Relaxed surfaces of MnNi2Te3 (P63/mmc)

Miller indices refer to the conventional cell with roughly a = 4.0 Å, c = 17.0 Å. A slab's termination, or an adsorbate's site, needn't be the most stable one. Unless it was free, the lattice is the bulk crystal's, which may come from another functional.

A (0001) slab (2 Mn, 4 Ni and 6 Te atoms, net moment 0.1 μB), relaxed in r2SCAN+rVV10 with the first 5 atoms held:
12
Lattice="4.0416 0 0 -2.0208 3.5001 0 0 0 30.1307" pbc="T T F"
Mn 0 0 12.794
Te 0 2.333 14.401
Ni 0 0 15.73
Te 2.021 1.167 17.089
Ni 0 0 18.449
Te 0 0 7.704
Ni 2.021 1.167 8.643
Ni 0 0 10.183
Te 2.021 1.167 11.113
Te 0 2.333 19.713
Mn 0 0 21.414
Te 2.021 1.167 22.81

A (10-12) slab (8 Mn, 16 Ni and 24 Te atoms, net moment 1 μB), relaxed in r2SCAN+rVV10 with the first 18 atoms held:
48
Lattice="4.0416 0 0 0 18.5513 0 0 0 27.3774" pbc="T T F"
Te 2.021 8.851 11.528
Te 0 5.921 11.594
Mn 2.021 3.993 12.068
Mn 0 13.268 12.068
Te 0 2.065 12.542
Te 2.021 17.686 12.608
Ni 2.021 6.711 13.176
Ni 0 15.987 13.176
Te 0 10.9 13.623
Te 2.021 14.316 13.755
Ni 2.021 9.229 14.202
Ni 0 18.505 14.202
Te 2.021 4.6 14.835
Te 0 7.53 14.769
Mn 0 2.672 15.309
Mn 2.021 11.948 15.309
Te 2.021 0.744 15.784
Te 0 16.365 15.85
Te 0 13.293 7.116
Ni 2.021 11.797 8.016
Te 2.021 7.131 8.28
Te 0 10.155 8.257
Te 2.021 3.363 8.798
Mn 2.021 14.388 8.771
Mn 0 5.32 8.965
Te 0 0.228 9.249
Ni 0 8.012 9.914
Ni 0 2.651 10.074
Ni 2.021 17.269 10.088
Te 0 15.628 10.411
Te 2.021 12.214 10.519
Ni 2.021 1.18 10.933
Ni 0 10.508 10.951
Ni 0 5.485 16.444
Ni 2.021 14.707 16.427
Te 0 13.002 16.859
Te 2.021 9.588 16.967
Ni 2.021 4.013 17.304
Ni 0 7.947 17.289
Ni 2.021 17.204 17.463
Te 2.021 6.437 18.129
Mn 2.021 1.345 18.412
Te 0 3.302 18.58
Mn 0 10.828 18.606
Te 2.021 15.06 19.121
Te 0 18.085 19.098
Ni 0 13.419 19.361
Te 2.021 11.923 20.261

A (10-11) slab (6 Mn, 12 Ni and 18 Te atoms, net moment 0.4 μB), relaxed in r2SCAN+rVV10 with the first 15 atoms held:
36
Lattice="4.0416 0 0 2.0208 17.5328 0 0 0 25.1406" pbc="T T F"
Te 2.021 14.095 10.57
Ni 4.042 9.896 10.905
Te 2.021 5.212 11.141
Ni 4.042 12.56 11.448
Te 4.042 2.345 11.748
Mn 4.042 15.437 12.034
Te 2.021 10.995 12.319
Ni 2.021 0.78 12.62
Te 4.042 8.128 12.926
Ni 2.021 3.444 13.162
Te 2.021 16.778 13.498
Mn 2.021 6.321 13.748
Te 4.042 13.397 13.999
Ni 2.021 9.197 14.334
Te 4.042 4.514 14.571
Te 4.042 14.518 7.066
Ni 2.021 13.218 8.219
Te 2.021 3.057 8.382
Mn 2.021 15.928 8.512
Te 4.042 11.683 8.822
Ni 4.042 1.537 9.343
Te 2.021 8.732 9.428
Ni 4.042 4.046 9.875
Te 4.042 17.436 9.928
Mn 4.042 7.058 10.333
Ni 2.021 11.834 14.705
Te 2.021 1.621 15.239
Ni 4.042 7.937 15.474
Mn 2.021 14.863 15.558
Te 4.042 10.494 15.808
Ni 4.042 0.025 15.93
Ni 4.042 2.82 16.486
Te 2.021 7.454 16.872
Te 4.042 16.133 17.025
Mn 4.042 5.467 17.114
Te 2.021 3.688 18.014

A (20-21) slab (12 Mn, 24 Ni and 36 Te atoms, net moment 0.3 μB), relaxed in r2SCAN+rVV10 with the first 30 atoms held:
72
Lattice="4.0416 0 0 2.0208 34.5376 0 0 0 26.1772" pbc="T T F"
Te 4.042 29.437 10.93
Mn 4.042 7.836 11.075
Te 2.021 20.773 11.22
Ni 4.042 10.757 11.373
Te 2.021 0.771 11.528
Ni 4.042 13.461 11.648
Te 2.021 26.644 11.818
Mn 4.042 16.382 11.946
Te 2.021 6.12 12.073
Ni 4.042 19.303 12.243
Te 2.021 31.993 12.363
Ni 4.042 22.007 12.519
Te 2.021 11.991 12.671
Mn 4.042 24.928 12.816
Te 4.042 3.327 12.961
Ni 4.042 27.848 13.114
Te 2.021 17.862 13.269
Ni 4.042 30.553 13.389
Te 4.042 9.198 13.559
Mn 4.042 33.473 13.687
Te 2.021 23.211 13.814
Ni 2.021 1.856 13.984
Te 4.042 14.547 14.104
Ni 2.021 4.561 14.26
Te 2.021 29.082 14.412
Mn 2.021 7.482 14.557
Te 4.042 20.418 14.702
Ni 2.021 10.402 14.855
Te 4.042 0.416 15.01
Ni 2.021 13.107 15.13
Te 4.042 14.969 7.19
Te 4.042 21.139 7.809
Te 4.042 27.21 8.263
Ni 2.021 13.836 8.481
Mn 2.021 16.511 8.489
Te 4.042 32.257 8.816
Ni 2.021 19.737 8.913
Te 4.042 12.35 9.16
Ni 2.021 22.289 9.185
Mn 2.021 25.517 9.25
Te 2.021 3.662 9.551
Te 4.042 18.164 9.674
Ni 2.021 28.172 9.761
Te 2.021 9.443 10.027
Ni 2.021 30.949 10.035
Mn 2.021 33.688 10.14
Te 4.042 23.667 10.223
Ni 4.042 2.257 10.676
Te 2.021 14.924 10.771
Ni 4.042 4.814 10.925
Te 4.042 5.71 15.429
Te 4.042 26.196 15.413
Mn 2.021 16.166 15.506
Ni 2.021 18.905 15.592
Ni 2.021 21.687 15.875
Te 4.042 31.701 15.964
Ni 4.042 9.285 16.098
Te 4.042 11.851 16.258
Mn 2.021 24.345 16.379
Te 2.021 2.948 16.483
Ni 2.021 27.583 16.452
Ni 2.021 30.142 16.712
Te 4.042 17.604 16.819
Mn 2.021 33.306 17.289
Ni 4.042 1.459 17.354
Te 4.042 22.652 17.367
Te 2.021 8.865 17.497
Ni 4.042 4.268 17.553
Te 4.042 28.739 17.82
Mn 4.042 6.924 17.885
Te 2.021 0.208 18.616
Te 2.021 5.271 18.99

A (10-10) slab (6 Mn, 12 Ni and 18 Te atoms), relaxed in r2SCAN+rVV10:
36
Lattice="4.0416 0 0 0 17.1799 0 0 0 23.6137" pbc="T T F"
Te 0 10.377 7.082
Te 0 15.388 7.085
Te 0 4.296 7.271
Mn 2.021 8.814 8.261
Mn 2.021 16.953 8.264
Ni 2.021 3.017 8.515
Ni 2.021 5.575 8.515
Ni 2.021 11.483 8.472
Ni 2.021 14.283 8.475
Te 0 1.527 9.372
Te 0 7.062 9.374
Te 0 12.883 9.446
Te 2.021 4.296 10.716
Te 2.021 10.211 10.717
Te 2.021 15.556 10.718
Mn 0 0 11.807
Ni 0 2.934 11.787
Ni 0 5.656 11.789
Mn 0 8.59 11.807
Ni 0 11.524 11.825
Ni 0 14.246 11.827
Te 2.021 1.624 12.895
Te 2.021 6.968 12.897
Te 2.021 12.884 12.897
Te 0 4.297 14.167
Te 0 10.117 14.24
Te 0 15.653 14.241
Ni 2.021 2.897 15.139
Ni 2.021 5.697 15.142
Ni 2.021 11.605 15.099
Ni 2.021 14.163 15.098
Mn 2.021 0.227 15.35
Mn 2.021 8.366 15.353
Te 0 12.884 16.342
Te 0 1.792 16.528
Te 0 6.802 16.532

A (10-13) slab (8 Mn, 16 Ni and 24 Te atoms, net moment 0.1 μB), relaxed in r2SCAN+rVV10 with the first 15 atoms held:
48
Lattice="4.0416 0 0 2.0208 20.1347 0 0 0 26.906" pbc="T T F"
Ni 2.021 17.658 11.922
Ni 2.021 4.358 11.998
Mn 4.042 11.008 11.96
Te 4.042 8.42 13.113
Te 2.021 15.281 13.204
Te 2.021 2.007 13.295
Ni 2.021 6.678 13.415
Mn 4.042 0.028 13.453
Ni 4.042 13.513 13.491
Te 4.042 18.184 13.611
Te 4.042 4.91 13.702
Te 2.021 11.77 13.793
Mn 2.021 9.183 14.946
Ni 4.042 15.833 14.908
Ni 4.042 2.533 14.984
Te 4.042 11.778 7.12
Te 2.021 5.316 7.247
Te 2.021 1.461 7.637
Mn 4.042 3.389 7.697
Te 4.042 8.426 7.706
Ni 2.021 10.111 7.723
Mn 2.021 12.592 8.924
Ni 4.042 6.022 8.957
Ni 4.042 19.589 9.299
Te 4.042 17.066 9.989
Te 2.021 10.159 10.265
Mn 2.021 1.844 10.379
Te 4.042 3.794 10.416
Ni 4.042 8.386 10.415
Ni 2.021 15.41 10.616
Te 2.021 6.657 10.668
Te 4.042 13.657 10.71
Te 2.021 19.962 10.674
Ni 2.021 0.979 15.635
Ni 4.042 4.855 16.24
Te 2.021 6.549 16.237
Te 4.042 13.491 16.18
Mn 4.042 18.308 16.314
Ni 2.021 11.62 16.405
Te 4.042 9.963 16.655
Te 4.042 0.062 16.82
Te 2.021 3.24 16.816
Te 2.021 16.337 16.765
Ni 2.021 13.926 17.517
Mn 4.042 7.603 18.089
Te 2.021 11.945 19.081
Ni 4.042 10.21 19.19
Te 2.021 8.458 19.812

A (11-20) slab (12 Mn, 24 Ni and 36 Te atoms), relaxed in r2SCAN+rVV10:
72
Lattice="7.0002 0 0 0 17.1799 0 0 0 24.384" pbc="T T F"
Te 5.609 1.661 6.917
Te 5.609 6.931 6.914
Te 1.391 10.249 6.914
Te 1.391 15.519 6.917
Te 1.427 4.296 7.12
Te 5.573 12.884 7.12
Mn 3.5 0 7.429
Mn 3.5 8.59 7.424
Ni 3.503 2.931 7.605
Ni 3.504 5.659 7.604
Ni 3.497 11.521 7.604
Ni 3.497 14.249 7.605
Mn 0 0 8.682
Mn 0 8.59 8.678
Ni 0.023 2.95 9.152
Ni 0.023 5.641 9.152
Ni 6.977 11.539 9.152
Ni 6.977 14.229 9.152
Te 2.259 1.564 9.288
Te 4.737 4.296 9.28
Te 2.259 7.027 9.285
Te 4.741 10.153 9.285
Te 2.263 12.884 9.28
Te 4.741 15.615 9.288
Te 5.832 1.593 11.114
Te 5.833 6.998 11.113
Te 1.167 10.182 11.113
Te 1.168 15.587 11.114
Te 1.198 4.296 11.168
Te 5.802 12.884 11.168
Mn 3.5 0 11.288
Ni 3.517 2.926 11.257
Ni 3.517 5.666 11.258
Mn 3.5 8.59 11.286
Ni 3.483 11.514 11.258
Ni 3.483 14.254 11.257
Mn 0 0 13.096
Ni 0.017 2.926 13.127
Ni 0.017 5.666 13.126
Mn 0 8.59 13.098
Ni 6.983 11.514 13.126
Ni 6.983 14.254 13.127
Te 4.699 4.296 13.216
Te 2.302 12.884 13.216
Te 2.332 1.593 13.27
Te 2.333 6.998 13.271
Te 4.668 10.182 13.271
Te 4.668 15.587 13.27
Te 5.759 1.564 15.096
Te 1.237 4.296 15.104
Te 5.759 7.027 15.098
Te 1.241 10.153 15.098
Te 5.763 12.884 15.104
Te 1.241 15.615 15.096
Ni 3.523 2.95 15.232
Ni 3.523 5.641 15.232
Ni 3.477 11.539 15.232
Ni 3.477 14.229 15.232
Mn 3.5 0 15.702
Mn 3.5 8.59 15.706
Ni 0.003 2.931 16.779
Ni 0.004 5.659 16.78
Ni 6.997 11.521 16.78
Ni 6.998 14.249 16.779
Mn 0 0 16.955
Mn 0 8.59 16.96
Te 4.927 4.296 17.264
Te 2.073 12.884 17.264
Te 2.109 1.661 17.467
Te 2.109 6.931 17.47
Te 4.891 10.249 17.47
Te 4.891 15.519 17.467

A (11-23) slab (12 Mn, 24 Ni and 36 Te atoms, net moment 0.7 μB), relaxed in r2SCAN+rVV10 with the first 27 atoms held:
72
Lattice="7.0002 0 0 3.5001 18.2182 0 0 0 26.7148" pbc="T T F"
Te 4.667 13.341 11.394
Te 4.667 1.36 11.452
Te 8.167 7.598 11.51
Ni 7 2.642 11.904
Mn 7 14.856 11.928
Ni 3.5 8.851 11.952
Te 2.333 3.896 12.346
Te 5.834 10.133 12.405
Te 9.334 16.371 12.463
Mn 7 5.411 12.881
Ni 3.5 11.415 12.857
Ni 7 17.624 12.905
Te 8.167 12.668 13.299
Te 1.167 0.688 13.357
Te 4.667 6.926 13.416
Ni 3.5 1.97 13.81
Mn 3.5 14.183 13.834
Ni 7 8.179 13.858
Te 5.834 3.223 14.252
Te 2.333 9.461 14.31
Te 5.834 15.698 14.368
Mn 3.5 4.738 14.787
Ni 7 10.743 14.763
Ni 3.5 16.952 14.811
Te 4.667 11.996 15.205
Te 4.667 0.015 15.263
Te 8.167 6.253 15.321
Te 4.87 14.97 7.435
Te 2.285 5.506 8.386
Mn 7.091 16.005 8.507
Te 9.128 17.782 8.505
Te 5.738 11.153 8.586
Ni 5.936 13.545 9.149
Te 1.331 1.765 9.341
Mn 6.987 6.543 9.316
Ni 3.665 12.403 9.317
Ni 3.498 0.527 9.442
Te 4.801 8.129 9.383
Te 8.415 13.774 9.376
Mn 3.472 15.604 9.703
Ni 1.109 4.113 10.053
Ni 3.395 3.136 10.192
Ni 6.851 9.51 10.212
Te 5.661 4.391 10.317
Te 2.274 10.611 10.391
Te 5.758 16.986 10.686
Mn 3.479 6.073 10.807
Ni 6.969 0.075 10.966
Ni 7.046 12.044 10.977
Ni 3.551 7.581 15.744
Ni 6.925 1.349 15.77
Mn 6.89 13.522 15.938
Te 2.358 2.461 16.109
Te 9.211 15.082 16.114
Te 5.771 8.993 16.345
Ni 3.294 10.119 16.531
Ni 6.867 16.282 16.727
Mn 7.067 4.048 16.853
Te 4.921 5.798 17.296
Te 4.721 17.76 17.271
Ni 7.163 7.18 17.41
Te 8.238 11.521 17.357
Mn 3.447 13.063 17.394
Ni 3.669 0.589 17.453
Ni 2.449 6.031 17.547
Ni 3.402 15.865 18.144
Mn 3.583 3.62 18.247
Te 2.237 8.415 18.157
Te 5.711 1.961 18.275
Te 5.544 14.468 18.343
Te 8.256 16.988 18.866
Te 1.304 4.619 19.23

A (11-22) slab (12 Mn, 24 Ni and 36 Te atoms, net moment 1.8 μB), relaxed in r2SCAN+rVV10 with the first 26 atoms held:
72
Lattice="7.0002 0 0 0 17.6489 0 0 0 26.0826" pbc="T T F"
Te 1.167 2.793 11.074
Te 2.333 11.617 11.074
Ni 3.5 4.116 11.385
Ni 0 12.94 11.385
Te 5.834 5.41 11.69
Te 4.667 14.234 11.69
Mn 3.5 6.973 12.058
Mn 0 15.798 12.058
Te 1.167 8.537 12.426
Te 2.333 17.362 12.426
Ni 0 1.007 12.73
Ni 3.5 9.831 12.73
Te 4.667 2.33 13.041
Te 5.834 11.154 13.041
Ni 0 3.653 13.353
Ni 3.5 12.477 13.353
Te 2.333 4.947 13.657
Te 1.167 13.771 13.657
Mn 0 6.511 14.025
Mn 3.5 15.335 14.025
Te 4.667 8.074 14.393
Te 5.834 16.899 14.393
Ni 3.5 0.544 14.697
Ni 0 9.368 14.697
Te 1.167 1.867 15.008
Te 2.333 10.691 15.008
Te 2.265 12.511 7.36
Te 5.76 6.668 7.583
Te 4.983 15.075 7.567
Ni 0.107 13.695 7.946
Te 2.161 0.639 8.261
Te 1.315 9.391 8.286
Mn 0.045 16.609 8.426
Mn 3.48 7.778 8.454
Te 4.859 2.982 8.927
Ni 3.355 10.842 8.96
Te 5.793 11.909 9.039
Ni 0.034 1.719 9.145
Ni 4.622 5.406 9.388
Ni 3.637 13.445 9.416
Ni 6.902 4.414 9.644
Te 2.164 5.714 9.637
Mn 3.544 16.308 9.695
Mn 6.963 7.446 9.911
Te 1.285 14.7 9.883
Te 4.665 9.105 10.5
Te 5.754 0.115 10.55
Ni 3.495 1.47 10.737
Ni 0.087 10.239 10.701
Ni 0.005 12.014 15.346
Ni 3.413 3.245 15.381
Te 4.747 13.369 15.532
Te 5.835 4.379 15.582
Mn 3.537 6.038 16.171
Te 2.215 16.433 16.2
Te 1.336 7.77 16.445
Ni 3.598 9.07 16.439
Mn 6.956 14.825 16.387
Ni 6.864 0.039 16.667
Ni 5.878 8.078 16.695
Ni 3.466 11.765 16.938
Te 4.708 1.575 17.043
Ni 0.145 2.642 17.122
Te 5.641 10.502 17.156
Mn 0.02 5.706 17.629
Mn 3.456 14.524 17.657
Te 2.186 4.093 17.797
Te 1.339 12.845 17.822
Ni 3.393 17.438 18.136
Te 4.74 6.817 18.5
Te 5.517 16.058 18.516
Te 1.235 0.973 18.723

A (11-22) slab (12 Mn, 24 Ni and 36 Te atoms), relaxed in r2SCAN+rVV10 with the first 28 atoms held:
72
Lattice="7.0002 0 0 0 17.6489 0 0 0 25.7782" pbc="T T F"
Te 2.333 0.638 10.77
Te 1.167 9.463 10.77
Ni 0 1.932 11.074
Ni 3.5 10.757 11.074
Te 4.667 3.255 11.385
Te 5.834 12.08 11.385
Ni 0 4.578 11.697
Ni 3.5 13.403 11.697
Te 2.333 5.872 12.001
Te 1.167 14.697 12.001
Mn 0 7.436 12.369
Mn 3.5 16.261 12.369
Te 5.834 0.176 12.737
Te 4.667 9 12.737
Ni 3.5 1.469 13.041
Ni 0 10.294 13.041
Te 1.167 2.793 13.353
Te 2.333 11.617 13.353
Ni 3.5 4.116 13.664
Ni 0 12.94 13.664
Te 5.834 5.41 13.968
Te 4.667 14.234 13.968
Mn 3.5 6.973 14.336
Mn 0 15.798 14.336
Te 1.167 8.537 14.704
Te 2.333 17.362 14.704
Ni 0 1.007 15.008
Ni 3.5 9.831 15.008
Te 4.514 4.149 7.586
Te 5.987 12.973 7.586
Te 1.84 6.558 7.852
Te 1.661 15.381 7.851
Te 5.927 0.416 7.97
Te 4.573 9.241 7.97
Ni 6.742 5.181 8.311
Ni 3.759 14.006 8.311
Mn 6.903 8.206 8.665
Mn 3.597 17.03 8.665
Ni 5.873 2.636 8.944
Ni 4.628 11.461 8.944
Ni 3.435 2.562 9.333
Ni 0.066 11.387 9.333
Te 1.133 3.482 9.377
Te 2.368 12.307 9.378
Ni 3.367 5.138 9.742
Ni 0.133 13.962 9.743
Mn 3.302 7.876 9.947
Mn 0.2 16.699 9.945
Te 5.684 6.348 10.23
Te 4.817 15.172 10.23
Te 4.664 2.31 15.278
Te 5.836 11.134 15.278
Ni 6.932 3.65 15.615
Ni 3.568 12.474 15.615
Te 2.18 4.985 15.798
Te 1.32 13.81 15.798
Mn 6.771 6.432 16.555
Mn 3.729 15.256 16.555
Te 4.701 8.258 16.762
Te 5.799 17.082 16.762
Ni 3.337 0.499 16.857
Ni 0.163 9.323 16.857
Ni 3.401 3.304 17.159
Ni 0.099 12.129 17.159
Te 1.287 2.005 17.354
Te 2.213 10.829 17.354
Mn 3.408 6.178 17.894
Mn 0.091 15.002 17.894
Te 5.514 4.391 18.014
Te 4.986 13.215 18.014
Te 1.176 7.571 18.586
Te 2.325 16.395 18.586
